Relaxed structures: amorphous La41Zr27Si23Y9 oxynitride with 26% N

A learned potential made each cell by melting and quenching, and DFT then relaxed it at 0 K.

A cell of the glass, with its volume free (La16N16O46Si9Y4Zr11), relaxed in r2SCAN+rVV10:
102
Lattice="11.4053 0 0 0 11.4053 0 0 0 11.4053" pbc="T T T"
O 0.577 4.309 0.128
O 9.62 9.82 0.087
La 9.768 5.058 0.2
O 6.751 8.833 0.409
Y 5.598 4.842 0.455
La 1.848 6.372 0.803
O 0.558 0.784 0.862
O 8.57 7.007 0.9
La 4.513 9.174 1.069
Zr 7.856 10.51 1.225
Si 1.168 10.704 1.274
Si 8.311 2.35 1.482
La 1.949 2.881 1.472
O 6.685 2.767 1.645
Y 10.316 8.349 1.59
N 8.879 0.791 1.832
N 2.767 10.878 1.798
N 5.943 11.121 1.793
O 3.43 7.598 2.378
O 0.239 10.036 2.438
O 9.13 3.282 2.615
O 5.318 5.058 2.586
N 2.257 4.951 2.662
O 0.281 7.079 2.778
O 8.705 9.292 2.804
N 3.757 1.958 2.907
Si 3.233 0.365 3.193
Zr 5.406 3.152 3.415
Si 5.917 11.274 3.484
O 0.637 2.92 3.563
La 10.704 0.957 3.658
Zr 3.779 5.937 3.842
Zr 0.563 5.328 3.903
La 1.865 8.709 3.876
O 4.372 10.766 3.909
O 6.186 1.349 4.142
Si 8.937 3.632 4.251
O 2.096 0.325 4.386
O 7.27 3.83 4.445
N 9.729 5.123 4.436
Si 8.35 9.692 4.38
N 6.759 10.157 4.39
La 7.642 6.393 4.686
O 5.237 7.327 4.736
O 4.306 4.069 4.909
N 2.077 6.552 4.895
O 9.449 10.812 4.931
La 2.202 2.816 5.406
N 9.366 2.478 5.48
N 8.525 8.411 5.474
O 0.565 9.741 5.467
Zr 5.404 9.138 5.715
O 0.518 4.536 5.846
O 0.54 1.113 6.313
La 6.939 2.064 6.317
O 3.42 9.423 6.274
Zr 10.209 9.215 6.394
Zr 1.815 10.908 6.499
Zr 10.01 4.642 6.767
O 8.373 5.848 6.802
O 5.691 11.208 6.798
Y 1.514 6.19 7.081
O 3.255 0.922 7.315
O 11.273 7.808 7.315
Zr 10.14 1.265 7.354
O 2.387 4.043 7.647
N 5.763 8.537 7.633
O 6.711 3.924 7.834
Si 4.686 0.365 7.961
N 9.861 10.372 8.04
O 8.163 1.215 8.139
N 9.939 3.105 8.224
O 11.244 5.403 8.273
O 1.811 9.947 8.3
Y 7.023 6.349 8.446
Zr 3.854 8.924 8.422
O 5.502 1.621 8.551
O 4.812 6.036 8.581
La 4.399 3.675 8.734
La 7.424 10.222 8.655
O 2.496 7.119 8.876
O 0.191 1.18 9.11
Zr 8.003 3.205 9.318
La 0.73 3.581 9.252
N 4.418 10.722 9.302
La 11.137 8.56 9.507
O 8.509 5.089 9.689
O 8.195 8.005 9.689
Si 3.793 6.506 9.772
La 2.128 0.228 9.951
O 6.114 3.324 10.447
O 4.137 8.017 10.404
O 3.2 2.14 10.647
O 7.443 0.002 10.739
La 9.935 0.642 10.791
O 6.466 6.448 10.809
N 3.587 5.254 10.86
La 5.462 1.231 11.223
Si 7.563 7.594 11.154
N 8.83 2.779 11.301
O 11.178 7.111 11.315
O 1.188 9.793 11.307

A cell of the glass, with its volume free (La17N16O46Si9Y3Zr11), relaxed in r2SCAN+rVV10:
102
Lattice="11.3678 0 0 0 11.3678 0 0 0 11.3678" pbc="T T T"
O 8.12 9.743 0.156
Si 1.144 0.099 0.256
O 7.394 0.798 0.328
O 0.591 4.692 0.264
La 9.412 5.405 0.731
O 10.143 2.586 0.833
O 1.459 1.579 0.954
Zr 6.23 10.42 1.061
N 4.312 11.215 1.174
La 3.811 2.389 1.32
O 7.712 3.719 1.257
La 10.286 9.052 1.448
O 0.978 10.325 1.426
O 0.192 7.14 1.562
N 5.906 8.498 1.607
N 4.677 4.704 1.676
O 3.138 7.255 1.836
Zr 0.478 3.23 2.026
La 8.315 1.545 2.309
O 7.435 6.328 2.27
La 3.026 9.46 2.424
O 2.259 3.907 2.583
Zr 6.397 4.411 2.623
O 5.954 2.28 2.79
N 10.723 4.902 2.789
Si 6.439 7.532 2.865
O 6.722 11.124 2.936
Zr 3.477 5.673 3.041
Si 0.132 6.427 3.026
O 9.488 10.463 3.127
O 3.398 1.359 3.452
O 0.019 2.171 3.666
O 5.284 6.741 3.788
O 10.503 7.511 3.819
O 1.54 6.334 3.876
Zr 5.19 0.774 4.141
O 7.13 8.409 4.121
O 1.48 9.573 4.395
O 4.279 10.227 4.461
Zr 7.926 10.34 4.482
O 8.798 1.152 4.62
La 9.546 3.976 4.635
O 6.957 4.089 4.614
La 11.13 0.077 4.735
O 3.836 4.706 4.805
La 2.391 2.681 5.047
O 6.603 0.007 5.6
O 4.73 2.126 5.723
O 8.928 5.897 5.722
Zr 9.906 7.57 5.739
O 0.583 4.232 5.75
Zr 2.727 9.971 5.82
O 1.893 0.453 5.941
Y 5.718 7.872 5.957
Zr 5.457 4.123 6.055
N 8.941 9.455 6.131
La 2.054 6.095 6.296
O 3.645 8.08 6.472
O 10.602 1.017 6.881
O 9.074 3.513 6.878
O 6.164 5.967 6.931
O 0.069 7.212 6.913
La 8.135 1.388 6.961
N 3.714 4.642 7.394
La 11.2 3.208 7.57
O 1.629 9.655 7.601
Si 8.35 9.017 7.691
Y 8.133 5.237 7.802
O 4.54 10.847 7.792
N 6.316 3.267 7.881
O 8.822 7.434 7.874
Y 4.484 1.727 8.004
N 2.315 2.357 8.003
N 6.664 9.021 7.967
La 1.031 0.292 8.364
Si 2.762 3.898 8.654
Si 5.871 10.361 8.662
O 6.989 0.213 8.836
O 9.289 9.797 8.813
N 1.381 4.921 8.915
Zr 5.12 5.243 8.928
La 3.276 8.761 9.051
La 10.921 7.545 9.256
O 10.2 5.025 9.621
N 9.014 1.87 9.707
O 7.087 5.328 9.851
N 4.583 6.937 9.884
O 0.201 2.743 9.996
N 3.845 4.017 10.02
Si 0.298 4.414 10.08
O 1.578 7.755 10.159
N 5.223 10.039 10.247
Zr 8.654 11.182 10.198
O 4.669 1.345 10.298
La 6.835 2.769 10.373
N 2.387 11.035 10.464
Si 10.361 1.879 10.727
La 6.745 7.658 10.718
Si 4.066 11.257 10.848
N 10.889 0.223 10.864
O 9.373 7.421 11.096
La 2.79 6.021 11.242

A cell of the glass, with its volume free (La16N16O44Si9Y4Zr10), relaxed in r2SCAN+rVV10:
99
Lattice="11.2367 0 0 0 11.2367 0 0 0 11.2367" pbc="T T T"
O 9.064 4.12 0.134
N 7.924 10.087 0.416
Si 5.726 2.885 0.516
N 1.229 3.955 0.503
O 9.362 7.452 0.508
N 2.309 6.476 0.599
O 4.103 2.742 0.934
Zr 3.353 10.791 0.983
La 10.215 10.402 1.116
O 1.483 0.573 1.338
Y 4.018 5.024 1.529
Zr 6.72 0.221 1.607
Zr 7.548 8.362 1.555
N 3.067 8.929 1.614
O 5.195 6.979 1.829
Si 1.993 7.589 1.814
O 6.529 2.521 1.943
O 0.453 8.111 2.032
La 8.986 3.007 2.056
O 4.673 0.369 2.168
O 8.695 0.673 2.239
Si 0.969 3.955 2.2
O 8.018 6.29 2.339
O 11.081 5.122 2.556
Zr 10.021 6.862 2.673
O 9.178 8.93 2.739
N 6.259 9.438 2.756
Si 0.936 0.969 2.909
N 0.243 2.533 2.85
O 2.425 4.172 2.957
Zr 4.506 8.229 3.204
O 2.552 7.146 3.336
N 10.991 11.103 3.412
La 4.503 2.214 3.461
O 5.016 4.514 3.537
O 2.327 0.751 3.824
N 6.782 0.579 4.092
O 8.632 3.881 4.136
La 6.951 5.509 4.314
Si 6.328 10.21 4.311
La 0.595 9.089 4.434
Zr 8.972 11.082 4.408
N 10.258 7.145 4.732
O 4.98 7.081 4.838
O 4.744 9.881 4.789
La 3.214 5.327 5.033
La 10.462 2.964 5.197
N 7.427 9.468 5.403
Zr 3.163 11.208 5.646
O 4.35 1.599 5.712
N 9.055 1.212 5.934
O 1.156 4.036 5.932
O 2.312 9.328 5.915
O 10.154 9.957 5.852
La 6.796 1.766 6.409
Y 0.099 6.023 6.426
Zr 9.004 8.351 6.355
O 7.739 6.646 6.5
O 6.948 4.266 6.612
O 1.661 0.678 6.776
O 4.001 4.114 6.762
La 5.366 8.462 6.791
O 2.208 6.413 6.979
O 9.604 4.709 7.078
Y 2.396 2.739 7.292
Si 8.05 5.249 7.318
O 10.869 7.797 7.448
O 4.076 10.665 7.497
La 9.713 11.204 8.047
La 1.796 9.828 8.235
O 4.555 6.591 8.284
Si 2.91 6.364 8.448
N 8.627 8.977 8.375
N 7.001 0.178 8.667
O 7.444 2.803 8.69
La 5.276 4.245 8.699
O 0.719 2.488 8.823
O 4.035 2.043 8.907
O 7.919 5.499 8.922
O 5.385 9.146 8.988
O 2.424 7.781 9.194
Zr 4.845 0.126 9.286
La 10.025 3.635 9.412
N 2.741 4.998 9.495
Si 7.49 1.494 9.67
La 10.488 7.822 9.73
O 11.149 10.083 9.671
Zr 7.246 9.462 9.762
O 0.171 5.676 9.914
O 9.103 1.356 10.047
O 2.889 11.045 10.167
La 2.187 2.186 10.573
Si 1.566 5.328 10.75
La 4.37 7.876 10.752
N 6.288 1.523 10.881
O 6.737 7.719 10.895
Y 7.677 5.709 11.146
N 5.79 4.494 11.225
O 5.116 10.3 11.178

A cell of the glass, with its volume free (La16N16O46Si9Y4Zr11), relaxed in r2SCAN+rVV10:
102
Lattice="11.5802 0 0 0 11.5802 0 0 0 11.5802" pbc="T T T"
N 0.674 7.172 0.021
La 9.233 10.719 0.027
N 4.954 5.038 0.115
O 4.331 0.503 0.174
Zr 4.957 2.591 0.376
O 6.842 2.048 0.546
La 2.066 5.325 0.503
Si 10.42 4.013 0.629
Y 5.541 10.079 0.552
O 9.713 5.464 0.822
O 9.442 2.802 0.99
O 9.746 8.224 0.977
O 7.078 7.081 1.211
O 0.282 3.933 1.389
Si 0.531 10.952 1.421
O 1.2 0.863 1.567
Zr 0.183 8.081 1.679
N 1.636 9.724 1.895
O 3.286 2.51 1.965
O 8.102 11.541 2.221
Zr 8.959 6.765 2.284
N 10.711 10.754 2.339
O 5.581 3.32 2.439
O 2.062 6.889 2.372
Y 7.813 2.37 2.514
O 4.568 9.824 2.498
La 5.611 5.776 2.596
La 3.145 0.147 2.986
O 8.378 4.628 3.13
Zr 3.108 8.478 3.15
Si 4.144 3.107 3.223
O 10.832 7.016 3.171
Si 9.42 11.513 3.191
La 0.19 2.354 3.424
N 9.713 1.497 3.807
O 3.577 4.517 3.779
N 7.731 6.98 3.985
O 4.519 7.214 4.064
O 4.181 1.928 4.33
O 1.285 0.417 4.353
Si 7.824 5.37 4.514
La 1.184 6.089 4.477
Y 0.177 10.159 4.513
O 9.359 10.453 4.526
O 6.969 1.896 4.599
O 6.325 4.759 4.734
N 1.942 8.748 4.717
O 11.409 4.178 5.117
O 4.235 10.775 5.192
La 6.265 8.56 5.264
Zr 5.535 0.741 5.455
O 7.009 10.87 5.543
Y 4.514 5.406 5.807
La 8.709 2.394 5.948
O 8.679 4.929 5.854
Si 8.554 10.55 5.996
O 2.521 5.832 6.358
O 0.033 6.85 6.423
O 5.896 6.845 6.583
Zr 10.646 5.111 6.83
N 8.488 9.076 6.802
N 0.085 10.047 6.805
La 2.6 9.958 6.755
O 9.102 0.255 6.856
N 5.31 1.299 7.354
Zr 10.514 8.513 7.492
O 4.907 4.154 7.702
O 7.292 3.155 7.873
La 7.358 5.726 7.909
O 10.042 3.188 8.018
O 9.555 6.454 8.023
Si 5.717 2.74 8.117
Zr 1.693 6.495 8.079
O 5.583 9.22 8.217
N 3.071 8.179 8.32
N 0.43 4.824 8.363
La 10.866 0.133 8.497
O 0.369 7.819 8.927
Zr 7.735 9.36 8.925
Si 11.299 3.499 9.068
Si 4.592 8.161 9.081
O 5.208 6.565 9.212
O 0.555 2.131 9.273
N 9.788 9.5 9.306
O 2.557 11.169 9.276
La 4.985 11.515 9.327
N 5.413 2.6 9.806
Zr 4.236 4.582 9.753
O 2.615 5.743 9.784
O 7.68 7.58 9.768
O 9.541 0.875 10.169
O 7.524 5.027 10.239
La 8.122 2.656 10.266
La 10.145 6.938 10.375
La 1.944 9.021 10.395
N 7.033 10.611 10.438
O 10.628 3.97 10.541
N 4.512 8.704 10.735
La 1.957 1.26 10.894
O 3.027 3.286 10.875
Zr 6.402 6.475 11
O 0.277 10.795 11.366

A cell of the glass, with its volume free (La16N15O44Si9Y3Zr10), relaxed in r2SCAN+rVV10:
97
Lattice="11.3196 0 0 0 11.3196 0 0 0 11.3196" pbc="T T T"
O 4.389 8.642 0.048
O 3.234 6.277 0.219
Si 2.933 7.883 0.254
La 5.496 2.977 0.499
O 2.936 3.047 0.725
O 0.136 5.598 0.773
N 9.464 7.971 0.878
O 8.506 10.861 1.173
N 0.013 10.433 1.261
O 10.343 2.393 1.381
N 1.736 8.151 1.389
O 6.069 4.983 1.591
La 8.204 6.252 1.608
La 1.505 1.38 1.873
La 2.021 5.367 2.117
Zr 9.653 9.528 2.132
O 5.912 10.723 2.106
Si 1.223 9.568 2.153
O 7.174 8.392 2.436
N 2.422 10.673 2.611
Si 10.445 3.016 2.887
O 4.578 8.497 3.007
Si 5.937 9.349 2.973
O 9.591 4.456 3.116
N 0.762 3.306 3.189
Si 5.631 4.93 3.213
O 4.189 5.693 3.37
O 5.47 3.305 3.517
O 0.198 9.147 3.509
La 7.378 0.617 3.789
O 1.817 6.914 3.834
O 3.018 1.895 3.955
O 6.871 5.647 4.01
O 9.003 10.333 3.966
O 9.827 2.001 4.08
O 9.505 6.85 4.215
Zr 3.639 7.525 4.424
O 6.316 9.756 4.549
Zr 2.871 11.146 4.517
Si 9.818 5.263 4.554
Zr 0.235 7.533 4.943
Zr 1.247 2.577 5.102
O 0.013 5.412 5.119
Zr 10.621 10.691 5.187
Zr 4.433 2.573 5.339
La 7.436 7.742 5.314
N 1.094 0.486 5.366
O 3.055 9.32 5.376
O 4.648 0.481 5.536
O 7.36 2.099 5.482
O 8.988 4.586 5.745
O 4.942 4.711 5.842
N 4.957 7.482 6.013
Zr 9.403 2.286 6.25
N 10.736 9.012 6.277
Y 6.969 4.141 6.356
N 2.793 3.096 6.478
O 1.521 7.179 6.455
N 9.534 0.31 6.684
N 11.264 2.934 6.7
Si 5.003 6.035 6.911
La 4.86 9.769 6.861
O 5.418 2.584 7.323
La 1.253 5.065 7.384
O 7.86 8.74 7.367
N 6.601 5.98 7.616
O 8.229 3.037 8.043
La 1.187 8.814 8.015
Zr 9.387 9.934 8.038
La 1.006 1.231 8.052
N 3.774 5.666 8.063
O 2.818 10.523 8.102
Zr 3.98 3.598 8.4
La 6.496 1.064 8.704
La 8.613 6.604 8.841
O 11.178 10.797 8.943
O 11.259 5.861 9.192
O 10.185 8.362 9.153
O 5.511 10.343 9.217
N 2.002 3.411 9.374
Si 8.671 3.124 9.634
O 8.304 10.817 9.554
O 10.165 2.427 9.664
N 4.218 1.724 9.989
O 5.28 4.207 10.017
La 5.083 6.426 10.017
O 2.149 8.33 10.14
O 8.897 4.596 10.28
La 3.458 10.636 10.28
O 7.564 2.248 10.481
Si 2.714 2.381 10.528
Y 11.293 4.197 10.522
O 7.21 7.222 10.614
O 1.643 1.119 10.752
La 10.082 0.432 10.986
Y 11.314 7.566 11.073
La 7.022 9.477 11.233

A cell of the glass, with its volume free (La16N16O46Si9Y4Zr11), relaxed in r2SCAN+rVV10:
102
Lattice="11.509 0 0 0 11.509 0 0 0 11.509" pbc="T T T"
Zr 1.792 8.473 0.163
Zr 4.259 1.935 0.255
O 7.961 4.012 0.29
N 5.192 6.011 0.349
Si 8.685 8.811 0.426
O 6.01 1.059 0.697
O 8.022 7.414 0.94
O 2.743 0.951 1.011
O 2.352 6.72 0.962
O 11.286 0.831 1.261
Y 9.503 5.397 1.363
Zr 3.847 4.993 1.464
O 0.736 9.26 1.735
O 8.867 9.877 1.671
O 1.82 4.421 1.841
N 8.439 1.251 1.893
Y 6.982 2.983 1.889
O 4.81 3.218 1.92
O 5.662 9.018 1.93
Y 6.793 11.057 2.052
N 10.756 3.516 2.328
O 10.818 6.798 2.463
Si 10.983 1.805 2.562
La 1.966 11.012 2.633
O 7.84 4.97 2.812
Si 0.844 3.754 2.906
La 6.451 6.913 2.993
Zr 10.393 8.619 3.038
O 3.163 8.854 3.007
O 4.603 11.05 3.136
O 1.124 2.094 3.2
Si 4.66 9.395 3.225
O 4.105 5.806 3.278
La 1.77 6.873 3.44
Si 8.642 1.254 3.585
N 10.304 1.167 3.993
N 7.524 0.094 4.248
N 8.661 8.376 4.197
N 7.975 2.763 4.295
O 0.948 4.556 4.321
Si 7.704 4.496 4.419
N 0.204 8.455 4.63
N 5.538 8.854 4.589
N 6.184 5.069 4.885
O 2.119 10.98 4.935
Zr 4.176 4.688 5.174
Zr 7.359 9.647 5.152
La 10.357 3.572 5.294
La 4.645 0.424 5.465
O 3.409 2.803 5.463
N 8.828 5.238 5.479
O 2.952 6.285 5.611
La 1.388 1.516 5.767
Zr 1.222 9.481 6.134
Zr 7.652 1.363 6.208
La 9.632 7.349 6.228
O 6.475 11.002 6.679
N 5.972 2.222 6.756
O 7.597 8.499 6.886
La 4.919 7.687 6.957
O 0.149 11.045 7.044
O 0.139 2.715 7.142
O 8.896 2.74 7.093
O 8.974 11.47 7.124
O 3.187 0.642 7.244
O 4.634 4.876 7.17
N 2.848 8.778 7.198
La 7.029 4.493 7.335
O 0.062 8.239 7.48
La 1.659 6.324 7.614
Si 10.349 11.318 7.971
La 4.073 2.672 8.087
N 11.139 5.127 8.414
Y 7.486 10.003 8.413
Zr 10.339 3.074 8.709
O 9.44 7.262 8.903
O 5.425 9.434 8.872
O 9.789 10.108 8.94
La 3.331 10.37 8.947
O 5.661 6.699 9.047
O 10.722 0.926 9.082
N 8.663 4.553 9.228
O 2.862 5.248 9.198
Si 9.855 5.745 9.375
Zr 11.056 8.57 9.474
N 6.069 3.552 9.721
O 3.485 1.208 9.967
Zr 4.801 5.169 10.017
O 8.514 2.107 10.054
O 1.111 7.371 10.06
Si 7.708 3.552 10.242
O 0.984 10.053 10.181
O 0.144 2.961 10.361
La 1.175 0.986 10.699
La 1.169 4.996 10.864
O 10.376 5.784 10.947
O 7.688 9.681 10.906
La 5.638 8.216 10.999
O 3.448 3.796 11.224
O 3.522 9.252 11.159
O 10.16 8.662 11.312
La 9.283 0.426 11.41
